Relaxed surfaces of ScHf3N4 (Pm-3m)

Miller indices refer to the conventional cell with roughly a = 4.5 Å. A slab's termination, or an adsorbate's site, needn't be the most stable one. Unless it was free, the lattice is the bulk crystal's, which may come from another functional.

A (511) slab (36 Hf, 48 N and 12 Sc atoms), relaxed in r2SCAN with the first 36 atoms held:
96
Lattice="6.383 0 0 3.1915 16.5836 0 0 0 25.4234" pbc="T T F"
N 3.192 4.914 10.974
N 6.383 4.914 10.974
N 4.787 13.205 10.974
N 7.979 13.205 10.974
Hf 1.596 3.378 11.409
Hf 4.787 3.378 11.409
Sc 3.192 11.67 11.409
Hf 6.383 11.67 11.409
N 3.192 1.843 11.843
N 6.383 1.843 11.843
N 4.787 10.134 11.843
N 7.979 10.134 11.843
Hf 1.596 0.307 12.277
Hf 4.787 0.307 12.277
Hf 3.192 8.599 12.277
Sc 6.383 8.599 12.277
N 1.596 7.063 12.712
N 4.787 7.063 12.712
N 3.192 15.355 12.712
N 6.383 15.355 12.712
Sc 3.192 5.528 13.146
Hf 6.383 5.528 13.146
Hf 4.787 13.82 13.146
Hf 7.979 13.82 13.146
N 1.596 3.992 13.58
N 4.787 3.992 13.58
N 3.192 12.284 13.58
N 6.383 12.284 13.58
Hf 3.192 2.457 14.015
Sc 6.383 2.457 14.015
Hf 4.787 10.749 14.015
Hf 7.979 10.749 14.015
N 1.596 0.921 14.449
N 4.787 0.921 14.449
N 3.192 9.213 14.449
N 6.383 9.213 14.449
N 6.383 0.268 7.598
N 8.011 8.617 7.651
Sc 6.416 7.343 7.947
Hf 3.126 7.328 8.037
Hf 4.746 15.638 8.045
Hf 8.022 15.639 8.038
N 1.604 5.806 8.403
N 4.803 5.793 8.392
N 3.189 14.077 8.364
N 6.381 14.053 8.354
Sc 3.206 4.322 8.841
Hf 6.375 4.35 8.923
Hf 4.792 12.622 8.927
Hf 7.966 12.627 8.929
N 4.773 2.811 9.246
N 3.2 11.094 9.237
N 6.373 11.079 9.2
N 1.615 2.815 9.258
Sc 6.385 1.293 9.444
Hf 7.963 9.568 9.462
Hf 3.196 1.33 9.642
Hf 4.797 9.599 9.667
N 3.18 7.993 10.078
N 6.387 8.001 10.082
N 4.777 16.3 10.09
N 7.988 16.296 10.089
Hf 1.583 6.465 10.57
Hf 4.797 6.465 10.559
Hf 3.191 14.745 10.556
Sc 6.383 14.761 10.561
Hf 1.606 7.662 14.866
Hf 4.774 7.662 14.856
Hf 3.19 15.965 14.881
Sc 6.383 15.954 14.858
N 3.195 6.119 15.341
N 6.371 6.131 15.345
N 4.796 14.413 15.343
N 7.97 14.417 15.347
Hf 1.602 4.531 15.76
Sc 3.19 12.83 15.802
Hf 6.384 12.813 15.947
Hf 4.769 4.562 15.965
N 3.178 3.044 16.197
N 6.392 3.038 16.195
N 4.791 11.312 16.161
N 7.977 11.317 16.171
Hf 1.573 1.5 16.501
Hf 4.806 1.495 16.499
Hf 3.184 9.777 16.505
Sc 6.398 9.793 16.575
N 1.612 8.336 17.037
N 4.793 8.324 17.027
N 3.191 0.042 17.056
N 6.382 0.074 17.095
Hf 6.315 6.802 17.388
Hf 4.826 15.09 17.374
Hf 7.937 15.091 17.382
Sc 3.221 6.784 17.475
N 4.82 5.508 17.774
N 6.383 13.806 17.771

A (511) slab (36 Hf, 48 N and 12 Sc atoms), relaxed in r2SCAN with the first 40 atoms held:
96
Lattice="6.383 0 0 3.1915 16.5836 0 0 0 24.9891" pbc="T T F"
Hf 1.596 3.378 10.54
Hf 4.787 3.378 10.54
Sc 3.192 11.67 10.54
Hf 6.383 11.67 10.54
N 3.192 1.843 10.974
N 6.383 1.843 10.974
N 4.787 10.134 10.974
N 7.979 10.134 10.974
Hf 1.596 0.307 11.409
Hf 4.787 0.307 11.409
Hf 3.192 8.599 11.409
Sc 6.383 8.599 11.409
N 1.596 7.063 11.843
N 4.787 7.063 11.843
N 3.192 15.355 11.843
N 6.383 15.355 11.843
Sc 3.192 5.528 12.277
Hf 6.383 5.528 12.277
Hf 4.787 13.82 12.277
Hf 7.979 13.82 12.277
N 1.596 3.992 12.712
N 4.787 3.992 12.712
N 3.192 12.284 12.712
N 6.383 12.284 12.712
Hf 3.192 2.457 13.146
Sc 6.383 2.457 13.146
Hf 4.787 10.749 13.146
Hf 7.979 10.749 13.146
N 1.596 0.921 13.58
N 4.787 0.921 13.58
N 3.192 9.213 13.58
N 6.383 9.213 13.58
Hf 1.596 7.678 14.015
Hf 4.787 7.678 14.015
Hf 3.192 15.969 14.015
Sc 6.383 15.969 14.015
N 3.192 6.142 14.449
N 6.383 6.142 14.449
N 4.787 14.434 14.449
N 7.979 14.434 14.449
N 6.383 13.799 7.648
N 1.573 5.557 7.689
N 4.81 5.557 7.689
N 3.192 13.848 7.697
Sc 3.192 4.311 7.899
Hf 6.383 4.323 7.974
Hf 4.797 12.614 8.007
Hf 7.97 12.614 8.007
N 6.383 10.961 8.348
N 1.611 2.685 8.412
N 4.772 2.685 8.412
N 3.192 10.951 8.354
Sc 6.383 1.267 8.829
Hf 3.192 1.283 8.914
Hf 4.791 9.561 8.921
Hf 7.975 9.561 8.921
N 3.192 8.021 9.237
N 6.383 8.036 9.239
N 4.774 16.337 9.27
N 7.992 16.337 9.27
Hf 1.61 6.486 9.473
Hf 4.773 6.486 9.473
Hf 3.192 14.825 9.484
Sc 6.383 14.799 9.467
N 3.192 4.919 10.082
N 6.383 4.922 10.058
N 4.792 13.229 10.075
N 7.974 13.229 10.075
Hf 1.591 4.582 14.865
Hf 4.792 4.582 14.865
Sc 3.192 12.873 14.863
Hf 6.383 12.879 14.885
N 3.192 3.048 15.317
N 6.383 3.046 15.323
N 4.785 11.34 15.321
N 7.981 11.34 15.321
Hf 1.594 1.456 15.796
Hf 4.789 1.456 15.796
Hf 3.192 9.726 15.816
Sc 6.383 9.751 15.851
N 1.602 8.258 16.189
N 4.781 8.258 16.189
N 3.192 16.58 16.238
N 6.383 16.567 16.2
Hf 6.383 6.716 16.497
Hf 4.793 15.008 16.498
Hf 7.973 15.008 16.498
Sc 3.192 6.742 16.57
N 1.595 5.226 17.059
N 4.788 5.226 17.059
N 3.192 13.543 17.081
N 6.383 13.558 17.121
Hf 3.192 3.816 17.326
Hf 4.779 12.086 17.331
Hf 7.987 12.086 17.331
Sc 6.383 3.754 17.428
